Relaxed structures from a DFT study of interstitial Cl in amorphous In-Zn oxide (In:Zn = 1:3)

They can include metastable forms and reference structures, such as a clean host or a free molecule. Learned potentials proposed many of the starting structures, and made any amorphous part.

A periodic cell (ClIn18O81Zn54, charge -1), relaxed in r2SCAN:
154
Lattice="12.3602 0 0 0 12.3602 0 0 0 12.3602" pbc="T T T"
O 11.164 10.059 0.102
O 2.209 5.104 0.236
O 4.955 6.803 0.415
O 1.052 8.152 0.412
Zn 3.504 1.411 0.483
Zn 0.692 10.132 0.59
O 6.736 4.285 0.792
O 6.376 0.938 0.915
O 9.356 5.731 0.931
O 11.632 3.199 0.977
In 1.411 3.37 1.02
Zn 8.645 3.859 1.022
Zn 11.534 7.397 0.965
O 3.639 11.847 1.004
O 1.46 1.283 1.107
Zn 8.345 0.359 1.305
Zn 4.077 8.368 1.329
Zn 1.829 6.573 1.364
O 4.058 2.839 1.532
O 8.939 8.615 1.489
O 10.337 12.191 1.528
Zn 6.027 2.664 1.708
In 5.527 11.535 1.734
Zn 10.924 4.787 1.843
Zn 5.89 5.746 1.841
Zn 10.894 1.652 1.982
O 8.966 2.184 1.956
Zn 10.324 10.124 1.971
O 0.106 5.893 2.093
Zn 2.148 12.169 2.175
O 5.237 9.509 2.443
O 1.163 10.566 2.417
O 11.509 8.492 2.537
Zn 8.877 6.53 2.63
In 7.317 9.108 2.576
O 7.476 11.366 2.599
O 2.822 7.62 2.673
O 6.997 6.963 2.95
Zn 1.119 8.674 2.903
O 1.663 3.629 3.08
O 9.563 4.606 3.222
Zn 3.591 3.524 3.263
O 4.8 5.074 3.379
O 6.682 2.398 3.63
Zn 0.879 5.274 3.776
O 11.466 1.838 3.91
O 2.241 0.452 3.972
Zn 1.069 1.993 3.99
In 8.741 2.862 4.004
O 10.051 10.522 4
Zn 3.85 6.542 4.186
O 5.119 11.911 4.158
Zn 10.725 0.002 4.306
In 7.061 0.268 4.377
O 9.421 7.09 4.532
Zn 1.416 10.955 4.458
In 10.91 8.582 4.557
O 7.189 9.196 4.693
Zn 5.781 3.86 4.774
O 0.553 9.067 4.817
In 5.079 9.78 4.805
O 9.011 0.941 4.878
Zn 10.148 5.354 4.937
Zn 3.84 0.837 5.018
O 4.039 2.864 5.093
O 11.95 4.785 5.147
O 2.079 6.199 5.06
In 7.152 7.069 5.179
O 2.995 9.874 5.155
O 5.018 7.611 5.385
O 7.082 5.024 5.539
Zn 2.066 8.1 5.544
Zn 8.671 10.222 5.477
O 0.014 11.978 5.458
Zn 11.425 2.939 5.721
O 1.34 2.591 5.889
O 9.508 3.661 5.852
O 7.526 11.574 6.254
Cl 6.406 2.005 6.517
Zn 0.605 5.762 6.455
O 10.105 9.299 6.475
Zn 11.592 10.594 6.577
O 3.089 0.129 6.778
In 2.959 3.61 6.821
Zn 8.808 0.629 6.875
In 1.024 0.82 6.863
O 12.016 7.34 6.914
O 5.112 9.884 7.039
O 8.079 7.026 7.237
In 8.353 4.786 7.259
In 3.062 10.357 7.261
O 4.082 5.292 7.407
Zn 10.134 7.369 7.437
Zn 4.8 7.878 7.367
O 10.313 11.864 7.447
O 2.702 8.056 7.499
O 11.589 2.331 7.602
O 0.908 10.334 7.567
O 1.327 4.742 7.938
Zn 6.465 11.067 7.859
Zn 0.734 8.37 8.034
O 10.197 5.377 8.187
Zn 11.755 4.126 8.381
Zn 2.678 6.209 8.384
Zn 4.099 0.469 8.456
Zn 9.579 10.321 8.467
O 3.5 2.422 8.559
Zn 6.938 1.961 8.714
O 7.041 4.125 8.714
Zn 5.472 5.323 8.705
O 8.851 1.409 8.792
O 5.899 0.204 8.984
O 0.831 0.645 8.964
In 10.93 0.838 8.97
O 7.71 10.078 9.002
O 5.591 7.335 9.107
O 9.839 8.383 9.137
In 7.702 7.86 9.229
O 3.126 11.097 9.282
In 0.924 10.975 9.594
Zn 2.115 1.879 9.808
O 0.733 8.827 9.914
O 11.074 11.007 9.864
Zn 4.627 2.777 10.198
Zn 10.166 5.826 10.188
O 11.699 4.583 10.336
O 2.482 6.287 10.285
O 8.246 6.135 10.529
O 6.561 2.269 10.646
O 5.039 4.608 10.552
Zn 1.209 4.863 10.737
In 11.12 8.971 10.68
Zn 8.567 1.509 10.816
Zn 7.418 10.504 10.943
O 3.814 1.101 10.96
In 7.19 4.356 10.96
O 11.172 1.195 11.073
Zn 2.065 8.006 11.103
O 1.35 2.872 11.206
Zn 5.413 8.023 11.193
Zn 5.98 0.545 11.294
O 7.289 8.549 11.302
In 3.63 11.054 11.339
Zn 11.01 3.165 11.462
O 9.036 3.278 11.45
O 10.696 7.199 11.603
O 1.42 11.41 11.596
O 8.48 12.089 11.6
Zn 3.87 5.575 11.698
O 3.707 8.948 11.718
Zn 0.588 0.884 11.82
O 5.714 11.046 11.784
Zn 10.434 11.786 11.872
Zn 8.704 7.351 12.215

A periodic cell (ClIn18O81Zn54, charge -1), relaxed in HSE06:
154
Lattice="12.3602 0 0 0 12.3602 0 0 0 12.3602" pbc="T T T"
O 11.162 10.069 0.078
O 2.198 5.082 0.245
O 4.944 6.801 0.412
O 1.051 8.147 0.417
Zn 3.51 1.406 0.481
Zn 0.682 10.133 0.587
O 6.743 4.289 0.789
O 6.37 0.933 0.905
O 9.383 5.75 0.948
O 11.637 3.198 0.981
In 1.408 3.354 1.026
Zn 8.648 3.873 1.023
Zn 11.529 7.408 0.958
O 3.654 11.843 1
O 1.472 1.282 1.104
Zn 8.341 0.365 1.303
Zn 4.074 8.37 1.332
Zn 1.813 6.561 1.364
O 4.065 2.83 1.537
O 8.908 8.647 1.483
O 10.33 12.197 1.51
Zn 6.032 2.66 1.705
In 5.543 11.52 1.696
Zn 5.885 5.747 1.842
Zn 10.937 4.787 1.856
Zn 10.878 1.657 1.997
O 8.958 2.19 1.963
Zn 10.303 10.138 1.95
O 0.097 5.914 2.121
Zn 2.163 12.167 2.174
O 5.246 9.517 2.434
O 1.18 10.564 2.41
O 11.495 8.52 2.518
Zn 8.869 6.52 2.643
In 7.307 9.107 2.592
O 7.459 11.375 2.603
O 2.817 7.614 2.664
Zn 1.111 8.675 2.894
O 6.998 6.967 2.957
O 1.665 3.623 3.075
O 9.552 4.588 3.216
Zn 3.596 3.522 3.264
O 4.798 5.076 3.384
O 6.682 2.396 3.636
Zn 0.883 5.26 3.79
O 11.474 1.827 3.917
O 2.246 0.448 3.972
Zn 1.077 1.993 4.007
In 8.726 2.859 4.005
O 10.042 10.531 3.999
Zn 3.847 6.549 4.187
O 5.128 11.898 4.192
Zn 10.724 0.002 4.33
In 7.057 0.263 4.376
O 9.439 7.091 4.529
In 10.895 8.603 4.523
Zn 1.42 10.948 4.452
O 7.181 9.192 4.696
Zn 5.782 3.866 4.779
O 0.534 9.056 4.808
In 5.073 9.788 4.818
O 9.001 0.944 4.869
Zn 10.148 5.341 4.922
Zn 3.84 0.829 5.029
O 4.039 2.864 5.104
O 2.076 6.211 5.058
O 11.947 4.774 5.156
In 7.147 7.075 5.182
O 2.991 9.867 5.169
O 5.023 7.623 5.384
Zn 8.671 10.216 5.478
O 0.025 11.971 5.469
O 7.074 5.045 5.551
Zn 2.044 8.105 5.565
Zn 11.403 2.934 5.726
O 9.485 3.666 5.845
O 1.356 2.575 5.908
O 7.532 11.573 6.246
Cl 6.421 2.003 6.506
Zn 0.607 5.761 6.451
O 10.12 9.29 6.456
Zn 11.607 10.579 6.58
O 3.084 0.118 6.788
In 2.964 3.598 6.83
Zn 8.81 0.626 6.867
In 1.034 0.809 6.86
O 12.042 7.331 6.963
O 5.097 9.896 7.04
O 8.079 7.033 7.236
In 8.351 4.803 7.255
In 3.058 10.36 7.267
O 4.079 5.265 7.423
Zn 10.147 7.38 7.438
Zn 4.794 7.896 7.37
O 10.317 11.859 7.438
O 2.709 8.049 7.513
O 11.58 2.33 7.604
O 0.92 10.329 7.581
O 1.327 4.732 7.932
Zn 6.469 11.067 7.852
Zn 0.759 8.371 8.066
O 10.187 5.379 8.181
Zn 11.75 4.128 8.385
Zn 2.68 6.185 8.395
Zn 4.096 0.463 8.469
Zn 9.577 10.323 8.465
O 3.502 2.418 8.56
Zn 6.956 1.96 8.703
O 7.054 4.132 8.707
Zn 5.483 5.327 8.707
O 8.864 1.399 8.79
O 0.832 0.641 8.948
O 5.904 0.209 8.972
In 10.935 0.83 8.954
O 7.709 10.07 8.993
O 5.604 7.336 9.098
O 9.837 8.392 9.14
In 7.708 7.857 9.227
O 3.124 11.095 9.29
In 0.926 10.983 9.596
Zn 2.111 1.886 9.795
O 11.083 11.007 9.846
O 0.734 8.848 9.937
Zn 4.639 2.778 10.187
Zn 10.16 5.829 10.184
O 11.692 4.58 10.34
O 2.473 6.281 10.297
O 8.237 6.131 10.533
O 6.573 2.274 10.63
O 5.05 4.606 10.556
In 11.122 8.979 10.67
Zn 8.572 1.517 10.802
Zn 1.198 4.856 10.755
Zn 7.411 10.503 10.93
O 3.827 1.107 10.958
In 7.194 4.352 10.955
O 11.175 1.191 11.051
Zn 2.068 8.01 11.109
O 1.351 2.857 11.209
Zn 5.416 8.017 11.191
Zn 5.972 0.553 11.283
O 7.29 8.548 11.284
In 3.626 11.051 11.34
Zn 11.007 3.156 11.465
O 9.034 3.285 11.457
O 10.69 7.218 11.59
O 1.425 11.414 11.589
O 8.47 12.096 11.59
Zn 3.864 5.562 11.702
O 3.711 8.956 11.717
Zn 0.594 0.89 11.816
O 5.706 11.049 11.771
Zn 10.422 11.793 11.857
Zn 8.71 7.362 12.215

A periodic cell (In18O81Zn54), relaxed in r2SCAN:
153
Lattice="12.3602 0 0 0 12.3602 0 0 0 12.3602" pbc="T T T"
O 11.162 10.102 0.073
O 2.262 5.125 0.197
O 4.962 6.855 0.36
O 1.065 8.197 0.354
Zn 3.456 1.514 0.457
Zn 0.701 10.183 0.526
O 6.701 4.293 0.774
O 11.572 3.254 0.929
O 9.301 5.759 0.854
Zn 11.563 7.438 0.895
O 6.414 0.989 1.043
In 1.331 3.466 1.003
Zn 8.62 3.886 0.978
O 3.645 11.919 0.953
O 1.442 1.368 1.069
Zn 8.369 0.376 1.275
Zn 1.864 6.619 1.291
Zn 4.074 8.428 1.267
O 8.932 8.621 1.459
O 10.337 12.248 1.472
O 4.114 2.78 1.638
Zn 6.05 2.723 1.816
Zn 10.881 4.868 1.775
Zn 5.87 5.782 1.807
In 5.465 11.617 1.828
Zn 10.867 1.708 1.935
Zn 10.335 10.141 1.925
O 8.927 2.235 1.951
O 0.137 5.876 1.972
Zn 2.123 12.22 2.099
O 5.223 9.559 2.403
O 1.154 10.613 2.359
O 11.521 8.486 2.498
In 7.302 9.146 2.525
Zn 8.867 6.609 2.558
O 2.829 7.666 2.616
O 7.481 11.377 2.56
O 6.975 7.002 2.911
Zn 1.127 8.723 2.853
O 1.677 3.681 3.055
O 9.549 4.689 3.175
Zn 3.586 3.54 3.303
O 4.8 5.093 3.372
Zn 0.879 5.342 3.707
O 6.708 2.42 3.79
O 2.245 0.506 3.895
O 11.456 1.907 3.855
Zn 1.057 2.03 3.922
O 10.067 10.573 3.928
In 8.784 2.935 3.986
Zn 3.845 6.589 4.134
O 5.14 11.966 4.109
Zn 10.739 0.056 4.248
In 7.117 0.301 4.297
Zn 1.419 11.018 4.403
O 9.4 7.16 4.484
In 10.919 8.626 4.517
O 7.182 9.243 4.649
Zn 5.769 3.933 4.802
O 0.554 9.136 4.767
In 5.074 9.806 4.761
O 9.042 1.023 4.866
Zn 10.151 5.439 4.879
Zn 3.828 0.864 4.969
O 2.071 6.264 5.001
O 11.948 4.872 5.079
In 7.149 7.11 5.131
O 2.997 9.926 5.095
O 4.134 2.866 5.174
O 5.019 7.647 5.339
Zn 8.679 10.263 5.391
O 0.005 12.035 5.401
O 7.08 5.059 5.541
Zn 2.064 8.161 5.492
Zn 11.452 3.03 5.67
O 1.335 2.665 5.815
O 9.53 3.744 5.824
O 7.558 11.667 6.144
Zn 0.595 5.846 6.394
O 10.098 9.371 6.421
Zn 11.601 10.644 6.527
O 3.004 0.168 6.673
Zn 8.857 0.663 6.824
In 0.984 0.9 6.807
In 2.924 3.684 6.787
O 12.002 7.42 6.86
O 5.101 9.935 6.983
In 8.393 4.88 7.228
O 8.077 7.092 7.191
In 3.051 10.418 7.203
Zn 4.786 7.927 7.316
O 4.068 5.355 7.357
Zn 10.128 7.463 7.399
O 10.344 11.917 7.428
O 2.696 8.119 7.452
O 0.906 10.389 7.532
O 11.601 2.408 7.554
Zn 6.463 11.152 7.711
O 1.309 4.827 7.884
Zn 0.73 8.43 7.993
O 5.882 0.585 8.158
O 10.208 5.462 8.161
Zn 4.014 0.576 8.33
Zn 11.763 4.205 8.347
Zn 2.668 6.276 8.344
Zn 9.564 10.402 8.44
Zn 6.919 2.112 8.518
O 3.436 2.504 8.522
O 6.995 4.083 8.544
Zn 5.468 5.376 8.642
O 8.83 1.501 8.662
O 0.82 0.709 8.915
In 10.938 0.92 8.925
O 7.663 10.199 8.922
O 5.586 7.378 9.051
O 9.803 8.477 9.097
In 7.681 7.942 9.168
O 3.16 11.229 9.208
In 0.924 11.045 9.548
Zn 2.08 1.95 9.786
O 11.068 11.069 9.847
O 0.735 8.894 9.874
Zn 4.623 2.81 10.105
Zn 10.144 5.879 10.157
O 2.489 6.34 10.248
O 11.691 4.649 10.307
O 8.198 6.153 10.437
O 6.546 2.255 10.531
O 5.065 4.64 10.48
In 11.115 9.03 10.636
Zn 8.539 1.539 10.682
Zn 1.208 4.922 10.713
O 3.82 1.189 10.942
In 7.17 4.371 10.929
Zn 7.403 10.59 10.876
O 11.152 1.261 11.018
Zn 2.087 8.079 11.046
Zn 5.414 8.078 11.139
O 1.315 2.933 11.184
O 7.291 8.623 11.233
In 3.644 11.156 11.28
Zn 10.976 3.223 11.405
O 8.994 3.298 11.388
Zn 5.99 0.735 11.519
O 1.425 11.484 11.545
O 8.475 12.159 11.547
Zn 3.893 5.625 11.627
O 10.668 7.257 11.553
O 5.719 11.214 11.638
O 3.727 9.035 11.659
Zn 0.568 0.955 11.783
Zn 10.432 11.835 11.818
Zn 8.681 7.397 12.152
